Relaxed crystal structures

CoAlO3 (P21/c), relaxed in r2SCAN:
{"group": "P2_1/c", "cell": {"a": 6.995, "b": 4.749, "c": 5.13, "beta": 95.87}, "sites": [["Co", "4e", 0.1521, -0.0008, 0.6913], ["Al", "4e", 0.3489, 0.0002, 0.2956], ["O", "4e", 0.2545, 0.3037, 0.4998], ["O", "4e", 0.4042, 0.8433, 0.651], ["O", "4e", 0.0974, 0.8507, 0.345]]}
